Relaxed point defects in GeSe4Al2 (P-3m1)

Each is one defect in a periodic cell, named by the atoms that it adds and removes. Nearby atoms may have rearranged, and its site needn't be the most stable one. Unless it was free, the lattice is the bulk crystal's, which may come from another functional.

Se in place of one Ge atom (Al14Ge6Se29, charge +1, atomic moments summing to 0.7 μB), loosely relaxed in r2SCAN+rVV10:
49
Lattice="-7.7695 -6.7286 0 -9.7119 3.3643 0 0 0 -13.177" pbc="T T T"
Ge -9.72 -3.393 -13.097
Ge -11.7 -0.034 -12.865
Ge -3.928 -0.044 -12.938
Se -7.74 -4.552 -11.654
Se -7.825 2.287 -11.693
Se -11.72 -4.463 -11.595
Se -5.904 -1.169 -11.627
Se -13.669 -1.139 -11.601
Se -9.69 -1.126 -11.535
Se -2.064 -1.171 -11.394
Al -7.978 2.163 -9.356
Al -11.802 -4.554 -9.292
Al -7.945 -4.624 -9.322
Al -13.727 -1.196 -9.302
Al -5.969 -1.21 -9.321
Al -9.866 -1.205 -9.238
Al -2.131 -1.22 -9.1
Se -7.907 -2.363 -8.306
Se -15.696 -2.34 -8.302
Se -6.016 1.054 -8.341
Se -9.883 -5.653 -8.2
Se -11.811 -2.322 -8.232
Se -4.096 -2.346 -8.184
Se -9.838 1.038 -8.195
Se -7.641 -4.4 -4.986
Se -13.385 -1.016 -4.995
Se -7.598 2.292 -4.979
Se -9.576 -1 -4.875
Se -5.67 -1.04 -4.944
Se -1.786 -1.022 -4.881
Se -11.467 -4.416 -4.836
Al -15.35 -2.142 -4.079
Al -11.513 -2.151 -3.856
Al -7.616 -2.157 -3.94
Al -3.754 -2.166 -3.877
Al -5.68 1.193 -3.883
Al -9.538 1.262 -3.862
Al -9.502 -5.525 -3.828
Se -15.426 -2.198 -1.785
Se -11.589 -2.199 -1.55
Se -7.802 -2.241 -1.646
Se -3.821 -2.226 -1.578
Se -5.771 1.097 -1.581
Se -9.673 -5.652 -1.49
Se -9.751 1.185 -1.53
Ge -5.794 -3.335 -0.321
Ge -13.568 -3.326 -0.229
Ge -7.772 0.031 -0.075
Se -0.014 0 -0.012

Al in place of one Se atom (Al15Ge7Se27, charge +1), loosely relaxed in r2SCAN+rVV10:
49
Lattice="-7.7695 -6.7286 0 -9.7119 3.3643 0 0 0 -13.177" pbc="T T T"
Ge -6.107 -3.602 -13.163
Ge -3.948 -0.089 -13.123
Ge -13.411 -3.388 -12.868
Ge -7.761 0.077 -12.91
Al -8.704 -5.09 -11.668
Se -9.673 -1.265 -11.638
Se -5.839 -1.198 -11.597
Se -13.607 -1.057 -11.581
Se -7.794 2.386 -11.579
Se -11.378 -4.538 -11.393
Se -1.775 -0.834 -11.429
Al -7.95 -4.556 -9.293
Al -13.676 -1.154 -9.273
Al -9.776 -1.133 -9.328
Al -5.9 -1.138 -9.271
Al -7.841 2.243 -9.265
Al -11.695 -4.525 -9.088
Al -2.023 -1.076 -9.13
Se -7.85 -2.252 -8.283
Se -15.626 -2.246 -8.253
Se -3.981 -2.267 -8.241
Se -11.721 -2.216 -8.223
Se -9.764 1.089 -8.24
Se -5.934 1.091 -8.23
Se -9.835 -5.639 -7.955
Se -7.667 -4.441 -5.009
Se -9.663 -1.125 -4.972
Se -1.918 -1.148 -4.963
Se -11.675 -4.405 -4.916
Se -5.76 -1.065 -4.87
Se -13.556 -1.048 -4.912
Se -7.692 2.26 -4.906
Al -9.665 -5.566 -4.148
Al -7.723 -2.219 -3.95
Al -9.661 1.13 -3.956
Al -15.482 -2.212 -3.945
Al -11.616 -2.157 -3.883
Al -3.846 -2.191 -3.798
Al -5.775 1.156 -3.776
Se -9.736 -5.639 -1.833
Se -9.622 1.025 -1.667
Se -15.383 -2.292 -1.611
Se -7.687 -2.215 -1.618
Se -11.68 -2.146 -1.571
Se -3.939 -2.31 -1.488
Se -5.782 1.135 -1.477
Ge -7.739 -6.609 -0.563
Ge -9.542 -3.437 -0.482
Ge -11.554 0.063 -0.058

Al in place of one Se atom (Al15Ge7Se27, charge +3), loosely relaxed in r2SCAN+rVV10:
49
Lattice="-7.7695 -6.7286 0 -9.7119 3.3643 0 0 0 -13.177" pbc="T T T"
Ge -13.457 -3.442 -13.062
Ge -3.949 -0.096 -13.075
Ge -7.813 0.139 -12.961
Ge -11.486 0.022 -12.747
Al -8.97 -5.131 -11.692
Se -7.86 2.417 -11.669
Se -9.606 -1.349 -11.558
Se -13.571 -1.084 -11.567
Se -5.834 -1.122 -11.627
Se -11.437 -4.532 -11.457
Se -1.853 -0.892 -11.391
Al -7.897 -4.527 -9.405
Al -5.849 -1.138 -9.274
Al -7.832 2.241 -9.34
Al -9.75 -1.151 -9.244
Al -13.64 -1.134 -9.236
Al -11.694 -4.51 -9.122
Al -1.995 -1.109 -9.066
Se -7.786 -2.291 -8.309
Se -15.636 -2.237 -8.342
Se -5.925 1.104 -8.28
Se -3.962 -2.265 -8.196
Se -11.713 -2.227 -8.196
Se -9.714 1.09 -8.236
Se -9.771 -5.601 -8.06
Se -7.638 -4.441 -5.08
Se -11.683 -4.395 -4.969
Se -1.955 -1.196 -4.93
Se -9.678 -1.064 -4.887
Se -5.73 -1.086 -4.88
Se -7.714 2.234 -4.923
Se -13.485 -1.095 -4.798
Al -9.658 -5.568 -4.294
Al -15.48 -2.243 -3.997
Al -7.716 -2.22 -4.018
Al -9.668 1.201 -3.873
Al -11.54 -2.233 -3.809
Al -5.772 1.151 -3.824
Al -3.892 -2.23 -3.738
Se -9.747 -5.633 -1.963
Se -7.661 -2.145 -1.678
Se -15.4 -2.269 -1.65
Se -5.796 1.091 -1.507
Se -9.764 1.302 -1.518
Se -3.869 -2.417 -1.384
Se -11.388 -2.232 -1.436
Ge -9.419 -3.506 -0.666
Ge -7.756 -6.486 -0.627
Ge -5.824 -3.391 -0.036

Al in place of one Se atom (Al15Ge7Se27, charge -1), relaxed in r2SCAN+rVV10:
49
Lattice="-7.7695 -6.7286 0 -9.7119 3.3643 0 0 0 -13.177" pbc="T T T"
Ge -6.163 -3.862 -12.977
Ge -7.693 -0.257 -13.048
Ge -9.971 -3.491 -12.575
Ge -13.549 -3.405 -12.475
Al -8.199 -5.082 -11.657
Se -5.782 -1.346 -11.644
Se -9.772 -1.152 -11.505
Se -13.601 -1.077 -11.455
Se -7.832 2.218 -11.474
Se -1.68 -0.624 -11.426
Se -11.793 -4.677 -11.238
Al -7.792 -4.53 -9.265
Al -5.879 -1.094 -9.343
Al -13.645 -1.151 -9.158
Al -9.676 -1.135 -9.208
Al -1.948 -0.982 -9.185
Al -7.783 2.265 -9.173
Al -11.673 -4.499 -8.939
Se -3.922 -2.189 -8.294
Se -7.737 -2.245 -8.22
Se -9.748 1.132 -8.192
Se -15.524 -2.272 -8.076
Se -11.647 -2.189 -8.124
Se -5.914 1.072 -8.118
Se -9.728 -5.567 -7.951
Se -9.621 -1.11 -5.082
Se -13.625 -0.986 -5.111
Se -1.905 -1.049 -5.108
Se -11.675 -4.412 -4.99
Se -7.731 -4.351 -4.944
Se -5.866 -1.024 -4.939
Se -7.687 2.335 -4.938
Al -9.696 -5.531 -4.066
Al -11.65 -2.082 -4.066
Al -3.855 -2.123 -4.076
Al -9.686 1.144 -4.125
Al -15.511 -2.117 -3.982
Al -7.762 -2.142 -3.758
Al -5.773 1.179 -3.844
Se -9.596 0.989 -1.852
Se -9.733 -5.499 -1.77
Se -11.742 -2.25 -1.814
Se -3.978 -2.321 -1.786
Se -15.358 -2.306 -1.667
Se -7.869 -2.401 -1.487
Se -5.795 1.121 -1.548
Ge -11.62 -0.043 -0.67
Ge -7.693 -6.598 -0.624
Ge -3.855 -0.116 -0.429

Al in place of one Se atom (Al15Ge7Se27, charge -3), relaxed in r2SCAN+rVV10:
49
Lattice="-7.7695 -6.7286 0 -9.7119 3.3643 0 0 0 -13.177" pbc="T T T"
Ge -11.697 -0.019 -13.166
Ge -5.857 -3.458 -13.067
Ge -17.41 -3.317 -13.117
Ge -13.703 -3.312 -13.052
Se -9.731 -1.12 -11.66
Se -11.725 -4.463 -11.631
Se -7.814 -4.469 -11.554
Se -5.841 -1.155 -11.635
Se -1.922 -1.092 -11.645
Se -13.609 -1.102 -11.527
Se -7.795 2.24 -11.539
Al -11.754 -4.542 -9.291
Al -9.791 -1.168 -9.33
Al -5.882 -1.16 -9.293
Al -2.022 -1.157 -9.305
Al -7.516 -4.716 -9.166
Al -14.001 -1.397 -9.148
Al -7.865 2.605 -9.149
Se -9.819 -5.642 -8.362
Se -3.94 -2.263 -8.356
Se -7.848 -2.234 -8.363
Se -9.83 1.046 -8.355
Se -11.683 -2.304 -8.344
Se -5.926 1.066 -8.348
Al -15.649 -2.282 -7.459
Se -7.774 -4.402 -4.957
Se -13.434 -1.052 -4.962
Se -11.619 -4.476 -4.926
Se -9.654 -1.102 -4.936
Se -5.738 -1.149 -4.918
Se -1.847 -1.077 -4.932
Se -7.686 2.121 -4.93
Al -15.474 -2.236 -4.122
Al -9.667 -5.55 -3.879
Al -11.579 -2.224 -3.871
Al -3.768 -2.219 -3.865
Al -9.652 1.118 -3.863
Al -5.759 1.071 -3.852
Al -7.731 -2.206 -3.847
Se -15.547 -2.248 -1.799
Se -9.709 -5.643 -1.601
Se -11.68 -2.292 -1.593
Se -3.92 -2.258 -1.594
Se -7.773 -2.211 -1.566
Se -9.752 1.119 -1.582
Se -5.825 1.139 -1.578
Ge -9.721 -3.375 -0.029
Ge -7.78 0.04 -0.006
Ge -3.908 -0.006 -0.002

Al in place of one Se atom (Al15Ge7Se27, charge +2, atomic moments summing to 0.6 μB), relaxed in r2SCAN+rVV10:
49
Lattice="-7.7695 -6.7286 0 -9.7119 3.3643 0 0 0 -13.177" pbc="T T T"
Ge -3.954 -0.063 -13.104
Ge -13.444 -3.404 -12.956
Ge -7.795 0.153 -12.957
Ge -11.521 0.026 -12.934
Al -8.852 -5.176 -11.661
Se -9.636 -1.283 -11.596
Se -13.602 -1.067 -11.574
Se -5.844 -1.13 -11.624
Se -7.836 2.415 -11.603
Se -11.397 -4.531 -11.428
Se -1.844 -0.905 -11.404
Al -7.919 -4.566 -9.34
Al -13.663 -1.16 -9.253
Al -9.768 -1.151 -9.278
Al -5.877 -1.153 -9.286
Al -7.833 2.225 -9.286
Al -11.696 -4.538 -9.109
Al -2.016 -1.117 -9.09
Se -15.63 -2.256 -8.281
Se -7.819 -2.289 -8.306
Se -5.925 1.076 -8.25
Se -3.983 -2.285 -8.219
Se -11.72 -2.24 -8.216
Se -9.743 1.075 -8.225
Se -9.808 -5.64 -8.006
Se -7.669 -4.455 -5.039
Se -11.689 -4.413 -4.938
Se -1.957 -1.184 -4.927
Se -13.531 -1.085 -4.87
Se -9.692 -1.105 -4.924
Se -5.757 -1.086 -4.889
Se -7.719 2.228 -4.913
Al -9.676 -5.578 -4.201
Al -15.49 -2.242 -3.979
Al -7.734 -2.227 -3.994
Al -9.677 1.148 -3.899
Al -11.597 -2.207 -3.834
Al -3.899 -2.233 -3.783
Al -5.786 1.14 -3.806
Se -9.749 -5.598 -1.877
Se -7.689 -2.124 -1.669
Se -15.388 -2.272 -1.643
Se -9.731 1.194 -1.578
Se -11.548 -2.194 -1.495
Se -5.795 1.125 -1.495
Se -3.901 -2.35 -1.438
Ge -7.764 -6.511 -0.595
Ge -9.478 -3.419 -0.51
Ge -5.894 -3.405 -0.112

Ge in place of one Se atom (Al14Ge8Se27, charge -2), relaxed in r2SCAN+rVV10:
49
Lattice="-7.7695 -6.7286 0 -9.7119 3.3643 0 0 0 -13.177" pbc="T T T"
Ge -5.845 -3.415 -13.099
Ge -17.444 -3.341 -13.108
Ge -13.657 -3.332 -13.089
Se -9.72 -1.114 -11.665
Se -11.687 -4.473 -11.624
Se -7.813 -4.46 -11.586
Se -13.585 -1.093 -11.571
Se -5.83 -1.127 -11.626
Se -1.938 -1.104 -11.628
Se -7.782 2.219 -11.578
Al -11.718 -4.524 -9.3
Al -9.762 -1.155 -9.348
Al -5.865 -1.153 -9.302
Al -1.996 -1.144 -9.304
Al -7.625 -4.622 -9.221
Al -13.84 -1.286 -9.209
Al -7.834 2.444 -9.211
Se -9.789 -5.628 -8.329
Se -11.663 -2.279 -8.332
Se -3.919 -2.25 -8.327
Se -7.832 -2.231 -8.337
Se -9.795 1.061 -8.335
Se -5.884 1.074 -8.324
Ge -15.608 -2.27 -7.859
Se -7.714 -4.435 -4.953
Se -11.591 -4.457 -4.935
Se -13.492 -1.072 -4.944
Se -9.638 -1.091 -4.941
Se -5.748 -1.106 -4.935
Se -1.858 -1.082 -4.94
Se -7.689 2.227 -4.926
Al -15.466 -2.211 -3.951
Al -9.641 -5.557 -3.891
Al -11.579 -2.204 -3.886
Al -7.707 -2.212 -3.879
Al -3.796 -2.206 -3.885
Al -9.64 1.148 -3.88
Al -5.757 1.131 -3.879
Se -15.543 -2.249 -1.656
Se -9.698 -5.637 -1.609
Se -11.674 -2.27 -1.605
Se -3.911 -2.256 -1.606
Se -7.764 -2.243 -1.596
Se -9.721 1.123 -1.597
Se -5.816 1.135 -1.597
Ge -9.72 -3.375 -0.029
Ge -11.678 -0.011 -0.021
Ge -7.77 0.015 -0.028
Ge -3.894 -0.004 -0.014

Ge in place of one Al atom (Al13Ge8Se28, charge +1), loosely relaxed in r2SCAN+rVV10:
49
Lattice="-7.7695 -6.7286 0 -9.7119 3.3643 0 0 0 -13.177" pbc="T T T"
Ge -13.559 -3.388 -13.144
Ge -7.786 0.041 -13.146
Ge -3.936 -0.034 -13.131
Ge -11.658 -0.009 -12.932
Se -11.622 -4.477 -11.629
Se -7.761 -4.509 -11.598
Se -9.697 -1.182 -11.576
Se -5.857 -1.161 -11.633
Se -13.653 -1.121 -11.589
Se -1.919 -1.083 -11.586
Se -7.802 2.263 -11.631
Al -11.722 -4.496 -9.328
Ge -7.823 -4.51 -9.331
Al -13.639 -1.15 -9.287
Al -2.006 -1.163 -9.287
Al -9.777 -1.132 -9.277
Al -5.87 -1.142 -9.329
Al -7.833 2.199 -9.327
Se -11.704 -2.273 -8.251
Se -3.951 -2.272 -8.26
Se -5.879 1.095 -8.296
Se -9.81 -5.639 -8.233
Se -15.557 -2.304 -8.223
Se -7.814 -2.22 -8.22
Se -9.767 1.112 -8.247
Se -7.702 -4.456 -4.972
Se -11.596 -4.451 -4.922
Se -13.497 -1.095 -4.88
Se -9.651 -1.062 -4.884
Se -5.747 -1.084 -4.931
Se -1.899 -1.11 -4.882
Se -7.701 2.257 -4.934
Al -9.64 -5.568 -3.927
Al -15.473 -2.218 -3.94
Al -7.69 -2.214 -3.937
Al -9.636 1.189 -3.853
Al -5.759 1.153 -3.867
Al -11.556 -2.236 -3.844
Al -3.849 -2.22 -3.844
Se -9.74 -5.632 -1.627
Se -15.51 -2.258 -1.638
Se -7.774 -2.206 -1.636
Se -5.831 1.117 -1.568
Se -3.908 -2.294 -1.527
Se -11.593 -2.24 -1.529
Se -9.751 1.165 -1.539
Ge -7.767 -6.705 -0.171
Ge -5.861 -3.373 -0.171
Ge -9.703 -3.395 -0.145

Ge in place of one Al atom (Al13Ge8Se28, charge -1), relaxed in r2SCAN+rVV10:
49
Lattice="-7.7695 -6.7286 0 -9.7119 3.3643 0 0 0 -13.177" pbc="T T T"
Ge -13.587 -3.358 -13.124
Ge -7.77 0.026 -13.148
Ge -3.896 -0.008 -13.142
Se -7.763 -4.443 -11.709
Se -11.64 -4.471 -11.59
Se -13.614 -1.107 -11.603
Se -9.712 -1.111 -11.624
Se -5.83 -1.129 -11.604
Se -1.94 -1.09 -11.592
Se -7.791 2.27 -11.587
Al -11.717 -4.546 -9.277
Al -13.599 -1.255 -9.294
Al -5.89 -1.151 -9.289
Al -9.723 -1.07 -9.312
Al -2.099 -1.142 -9.284
Al -7.797 2.198 -9.271
Ge -7.81 -4.531 -9.23
Se -3.986 -2.363 -8.297
Se -11.61 -2.271 -8.301
Se -5.88 1.066 -8.277
Se -9.825 1.162 -8.295
Se -7.836 -1.988 -8.161
Se -10.058 -5.792 -8.103
Se -15.314 -2.446 -8.12
Se -7.705 -4.461 -4.968
Se -11.599 -4.45 -4.925
Se -13.535 -1.094 -4.949
Se -9.658 -1.101 -4.933
Se -5.755 -1.095 -4.941
Se -1.866 -1.102 -4.938
Se -7.707 2.251 -4.924
Al -9.647 -5.575 -3.913
Al -15.48 -2.216 -3.911
Al -11.606 -2.203 -3.883
Al -7.704 -2.216 -3.913
Al -3.814 -2.212 -3.899
Al -9.65 1.138 -3.88
Al -5.764 1.144 -3.877
Se -9.719 -5.617 -1.62
Se -15.526 -2.259 -1.616
Se -11.67 -2.229 -1.597
Se -7.769 -2.233 -1.618
Se -3.873 -2.238 -1.616
Se -9.702 1.115 -1.594
Se -5.817 1.123 -1.592
Ge -9.69 -3.373 -0.053
Ge -5.86 -3.375 -0.053
Ge -7.777 -6.679 -0.026
Ge -11.657 0.014 -0.012

Al in place of one Ge atom (Al33Ge15Se64, charge +1), relaxed in r2SCAN+rVV10:
112
Lattice="0 0 13.177 15.539 0 0 7.7695 13.4572 0" pbc="T T T"
Al -0.002 0 0
Ge 3.91 0 0.013
Ge 5.835 3.363 0.025
Ge 9.698 3.367 0.028
Ge 13.575 3.394 0.008
Ge 3.883 6.727 0.002
Ge 7.768 6.714 0.029
Ge 11.653 6.728 0.001
Se 15.538 2.123 1.457
Se 9.605 12.393 1.456
Se 21.468 12.393 1.453
Se 3.88 2.246 1.587
Se 7.768 2.236 1.597
Se 11.651 2.243 1.587
Se 5.82 5.608 1.595
Se 9.718 5.611 1.599
Se 13.606 5.613 1.583
Se 17.472 5.613 1.581
Se 7.772 8.972 1.582
Se 11.663 8.979 1.58
Se 15.54 8.976 1.569
Se 19.416 8.979 1.579
Se 13.599 12.323 1.582
Se 17.481 12.33 1.579
Al 15.528 2.188 3.789
Al 9.666 12.341 3.787
Al 21.389 12.342 3.784
Al 3.883 2.23 3.881
Al 7.758 2.229 3.897
Al 11.633 2.232 3.882
Al 5.819 5.588 3.895
Al 9.697 5.59 3.899
Al 13.573 5.585 3.881
Al 17.483 5.586 3.879
Al 7.757 8.945 3.876
Al 11.631 8.947 3.877
Al 19.42 8.947 3.876
Al 15.526 8.955 3.868
Al 13.59 12.33 3.879
Al 17.466 12.33 3.875
Se 11.595 11.226 4.85
Se 19.463 11.226 4.845
Se 1.917 1.095 4.871
Se 5.814 1.106 4.933
Se 9.706 1.106 4.933
Se 13.604 1.095 4.87
Se 15.531 4.413 4.853
Se 3.876 4.464 4.932
Se 7.76 4.468 4.938
Se 11.644 4.464 4.936
Se 5.821 7.835 4.929
Se 9.696 7.837 4.932
Se 13.586 7.833 4.914
Se 17.471 7.833 4.914
Se 7.758 11.217 4.865
Se 15.53 11.195 4.916
Se 13.611 5.618 8.246
Se 17.485 5.62 8.249
Se 11.663 8.991 8.241
Se 15.547 8.986 8.239
Se 19.431 8.991 8.246
Se 13.601 12.35 8.242
Se 17.493 12.349 8.242
Se 3.844 2.229 8.331
Se 11.711 2.229 8.327
Se 15.549 2.238 8.312
Se 7.777 2.261 8.26
Se 5.836 5.622 8.264
Se 9.72 5.622 8.264
Se 7.776 9.043 8.327
Se 9.703 12.361 8.307
Se 21.39 12.361 8.307
Al 5.841 1.125 9.3
Al 9.717 1.125 9.298
Al 3.886 4.508 9.301
Al 7.78 4.501 9.31
Al 11.675 4.508 9.301
Al 15.55 4.51 9.302
Al 5.824 7.869 9.301
Al 9.734 7.87 9.298
Al 13.609 7.865 9.279
Al 17.488 7.867 9.283
Al 11.674 11.224 9.293
Al 15.549 11.227 9.278
Al 19.424 11.225 9.295
Al 1.918 1.113 9.393
Al 13.641 1.115 9.39
Al 7.779 11.269 9.388
Se 5.821 1.124 11.597
Se 9.706 1.13 11.594
Se 3.891 4.476 11.598
Se 7.765 4.481 11.608
Se 11.642 4.476 11.598
Se 15.533 4.484 11.596
Se 5.834 7.84 11.598
Se 9.699 7.842 11.595
Se 13.589 7.842 11.579
Se 17.485 7.846 11.583
Se 11.654 11.213 11.589
Se 15.537 11.219 11.578
Se 19.425 11.21 11.59
Se 1.838 1.062 11.724
Se 13.7 1.062 11.721
Se 7.77 11.333 11.721
Ge 13.606 10.087 13.146
Ge 7.766 -0.001 13.174
Ge 17.492 3.395 13.173
Ge 15.538 6.742 13.156
Ge 5.813 10.06 13.175
Ge 9.732 10.061 13.168
Ge 17.471 10.091 13.151
Ge 19.394 13.455 13.17
